Relaxed surfaces of ZrFe4Al (F-43m)

Miller indices refer to the conventional cell with roughly a = 6.9 Å. A slab's termination, or an adsorbate's site, needn't be the most stable one. Unless it was free, the lattice is the bulk crystal's, which may come from another functional.

A (311) slab (5 Al, 20 Fe and 5 Zr atoms, net moment 43 μB), relaxed in r2SCAN with the first 17 atoms held:
30
Lattice="4.8669 0 0 -2.4334 8.0708 0 0 0 24.5966" pbc="T T F"
Zr 0 0.022 6.256
Fe 1.192 2.634 6.518
Fe 3.675 2.634 6.518
Fe 0 6.492 6.551
Al 2.433 5.182 6.925
Fe 2.433 0.756 7.468
Zr 0 4.397 8.35
Fe -1.225 6.997 8.548
Fe 1.225 6.997 8.548
Fe 2.433 2.926 8.551
Al 0 1.45 8.852
Fe 2.433 5.144 9.621
Zr 2.433 0.734 10.4
Fe 1.21 3.3 10.664
Fe 3.657 3.3 10.664
Fe 2.433 7.333 10.653
Al 0 5.87 10.919
Fe 0 1.48 11.715
Zr 2.433 5.112 12.443
Fe 0 3.659 12.774
Fe -1.211 7.72 12.758
Fe 1.211 7.72 12.758
Al 2.433 2.182 12.974
Fe 0 5.889 13.803
Zr 0 1.478 14.589
Fe 1.251 4.061 14.821
Fe 3.616 4.061 14.821
Fe 2.433 0.006 14.863
Al 2.433 6.592 14.889
Fe 2.433 2.205 15.809

A (311) slab (5 Al, 20 Fe and 5 Zr atoms, net moment 42.9 μB), relaxed in r2SCAN with the first 13 atoms held:
30
Lattice="4.8669 0 0 -2.4334 8.0708 0 0 0 24.5966" pbc="T T F"
Fe 2.433 2.199 6.314
Fe 2.433 0.002 7.248
Al 2.433 6.603 7.19
Fe 1.247 4.055 7.286
Fe 3.62 4.055 7.286
Zr 0 1.477 7.529
Fe 0 5.884 8.295
Al 2.433 2.188 9.134
Fe 0 3.665 9.368
Fe -1.21 7.702 9.357
Fe 1.21 7.702 9.357
Zr 2.433 5.136 9.621
Fe 0 1.475 10.4
Al 0 5.868 11.182
Fe 1.21 3.296 11.449
Fe 3.657 3.296 11.449
Fe 2.433 7.343 11.467
Zr 2.433 0.727 11.709
Fe 2.433 5.157 12.448
Al 0 1.454 13.255
Fe 2.433 2.934 13.553
Fe -1.226 6.999 13.559
Fe 1.226 6.999 13.559
Zr 0 4.401 13.749
Fe 2.433 0.762 14.636
Al 2.433 5.184 15.165
Fe 0 6.493 15.549
Fe 1.19 2.64 15.584
Fe 3.677 2.64 15.584
Zr 0 0.024 15.85

A (311) slab with S added as an adsorbate (10 Al, 40 Fe, 1 S and 10 Zr atoms, net moment 86.4 μB), relaxed in r2SCAN with the first 26 atoms held:
61
Lattice="2.4334 8.0708 0 -9.7337 0 0 0 0 24.5966" pbc="T T F"
Fe -7.3 2.199 6.314
Fe -2.433 2.199 6.314
Fe -7.3 0.002 7.248
Fe -2.433 0.002 7.248
Al -7.3 6.603 7.19
Al -2.433 6.603 7.19
Fe -8.487 4.055 7.286
Fe -6.113 4.055 7.286
Fe -3.62 4.055 7.286
Fe -1.247 4.055 7.286
Zr -4.867 1.477 7.529
Zr 0 1.477 7.529
Fe -4.867 5.884 8.295
Fe 0 5.884 8.295
Al -7.3 2.188 9.134
Al -2.433 2.188 9.134
Fe -4.867 3.665 9.368
Fe 0 3.665 9.368
Fe -6.077 7.702 9.357
Fe -3.657 7.702 9.357
Fe -1.21 7.702 9.357
Fe 1.21 7.702 9.357
Zr -7.3 5.136 9.621
Zr -2.433 5.136 9.621
Fe -4.867 1.475 10.4
Fe 0 1.475 10.4
Al -4.868 5.864 11.191
Al 0.001 5.864 11.19
Fe -3.658 3.3 11.444
Fe -1.208 3.303 11.445
Fe -8.524 3.296 11.451
Fe -6.077 3.294 11.452
Fe -7.297 7.337 11.469
Fe -2.439 7.337 11.472
Zr -7.3 0.728 11.711
Zr -2.435 0.727 11.695
Fe -7.294 5.154 12.455
Fe -2.441 5.158 12.45
Al -4.864 1.447 13.256
Al -0.005 1.454 13.252
Fe -7.301 2.939 13.55
Fe -2.435 2.956 13.539
Fe -6.087 7.006 13.57
Fe -3.647 6.998 13.573
Fe -1.236 6.986 13.559
Fe 1.232 6.992 13.554
Zr -4.863 4.393 13.77
Zr -0.006 4.407 13.773
Fe -2.434 0.769 14.485
Fe -7.3 0.766 14.66
Al -7.31 5.212 15.168
Al -2.427 5.169 15.202
Fe -3.671 2.604 15.596
Fe -1.201 2.606 15.597
Fe -8.524 2.663 15.598
Fe -6.077 2.667 15.605
Fe -4.867 6.498 15.576
Fe -0.004 6.545 15.598
Zr -4.848 0.029 15.88
Zr -0.02 0.042 15.881
S -2.436 0.73 16.837

A (311) slab with S added as an adsorbate (10 Al, 40 Fe, 1 S and 10 Zr atoms, net moment 85.5 μB), relaxed in r2SCAN with the first 26 atoms held:
61
Lattice="2.4334 8.0708 0 -9.7337 0 0 0 0 24.5966" pbc="T T F"
Fe -7.3 2.199 6.314
Fe -2.433 2.199 6.314
Fe -7.3 0.002 7.248
Fe -2.433 0.002 7.248
Al -7.3 6.603 7.19
Al -2.433 6.603 7.19
Fe -8.487 4.055 7.286
Fe -6.113 4.055 7.286
Fe -3.62 4.055 7.286
Fe -1.247 4.055 7.286
Zr -4.867 1.477 7.529
Zr 0 1.477 7.529
Fe -4.867 5.884 8.295
Fe 0 5.884 8.295
Al -7.3 2.188 9.134
Al -2.433 2.188 9.134
Fe -4.867 3.665 9.368
Fe 0 3.665 9.368
Fe -6.077 7.702 9.357
Fe -3.657 7.702 9.357
Fe -1.21 7.702 9.357
Fe 1.21 7.702 9.357
Zr -7.3 5.136 9.621
Zr -2.433 5.136 9.621
Fe -4.867 1.475 10.4
Fe 0 1.475 10.4
Al -4.867 5.869 11.178
Al 0.002 5.864 11.188
Fe -3.655 3.292 11.449
Fe -1.208 3.298 11.45
Fe -8.526 3.298 11.451
Fe -6.079 3.293 11.45
Fe -7.301 7.342 11.469
Fe -2.435 7.342 11.464
Zr -7.306 0.728 11.712
Zr -2.429 0.728 11.711
Fe -7.301 5.158 12.443
Fe -2.432 5.158 12.439
Al 0 1.447 13.282
Al -4.867 1.454 13.251
Fe -7.313 2.943 13.554
Fe -2.421 2.944 13.554
Fe -6.098 6.994 13.563
Fe -3.641 6.993 13.556
Fe -1.225 6.995 13.552
Fe 1.227 6.995 13.559
Zr -4.867 4.395 13.743
Zr 0 4.393 13.768
Fe -7.297 0.761 14.618
Fe -2.438 0.762 14.616
Al -7.3 5.165 15.168
Al -2.432 5.17 15.159
Fe -4.863 6.484 15.537
Fe -0.006 6.495 15.54
Fe -6.057 2.645 15.568
Fe -3.677 2.645 15.566
Fe -1.239 2.681 15.649
Fe -8.495 2.681 15.651
Zr -4.866 0.02 15.843
Zr -0.003 0.014 15.917
S -0.001 2.029 17.428

A (311) slab (10 Al, 40 Fe and 10 Zr atoms, net moment 85.5 μB), relaxed in r2SCAN with the first 26 atoms held:
60
Lattice="2.4334 8.0708 0 -9.7337 0 0 0 0 24.5966" pbc="T T F"
Fe -7.3 2.199 6.314
Fe -2.433 2.199 6.314
Fe -7.3 0.002 7.248
Fe -2.433 0.002 7.248
Al -7.3 6.603 7.19
Al -2.433 6.603 7.19
Fe -8.487 4.055 7.286
Fe -6.113 4.055 7.286
Fe -3.62 4.055 7.286
Fe -1.247 4.055 7.286
Zr -4.867 1.477 7.529
Zr 0 1.477 7.529
Fe -4.867 5.884 8.295
Fe 0 5.884 8.295
Al -7.3 2.188 9.134
Al -2.433 2.188 9.134
Fe -4.867 3.665 9.368
Fe 0 3.665 9.368
Fe -6.077 7.702 9.357
Fe -3.657 7.702 9.357
Fe -1.21 7.702 9.357
Fe 1.21 7.702 9.357
Zr -7.3 5.136 9.621
Zr -2.433 5.136 9.621
Fe -4.867 1.475 10.4
Fe 0 1.475 10.4
Al -4.866 5.867 11.183
Al 0.001 5.867 11.184
Fe -8.524 3.296 11.448
Fe -6.077 3.295 11.448
Fe -3.657 3.296 11.449
Fe -1.21 3.296 11.449
Fe -7.302 7.343 11.469
Fe -2.434 7.344 11.469
Zr -7.301 0.727 11.71
Zr -2.434 0.728 11.709
Fe -7.3 5.157 12.449
Fe -2.433 5.157 12.45
Al -4.869 1.452 13.254
Al 0.001 1.452 13.255
Fe -7.301 2.935 13.551
Fe -2.433 2.935 13.553
Fe -6.093 6.998 13.559
Fe -3.641 6.997 13.56
Fe -1.226 6.999 13.561
Fe 1.226 6.998 13.56
Zr -4.868 4.401 13.749
Zr 0 4.401 13.749
Fe -7.301 0.76 14.633
Fe -2.433 0.761 14.637
Al -7.3 5.183 15.167
Al -2.435 5.183 15.167
Fe -8.543 2.635 15.579
Fe -6.059 2.637 15.582
Fe -3.677 2.641 15.582
Fe -1.193 2.644 15.586
Fe -4.869 6.498 15.552
Fe 0 6.492 15.552
Zr -4.867 0.026 15.853
Zr -0.002 0.024 15.853
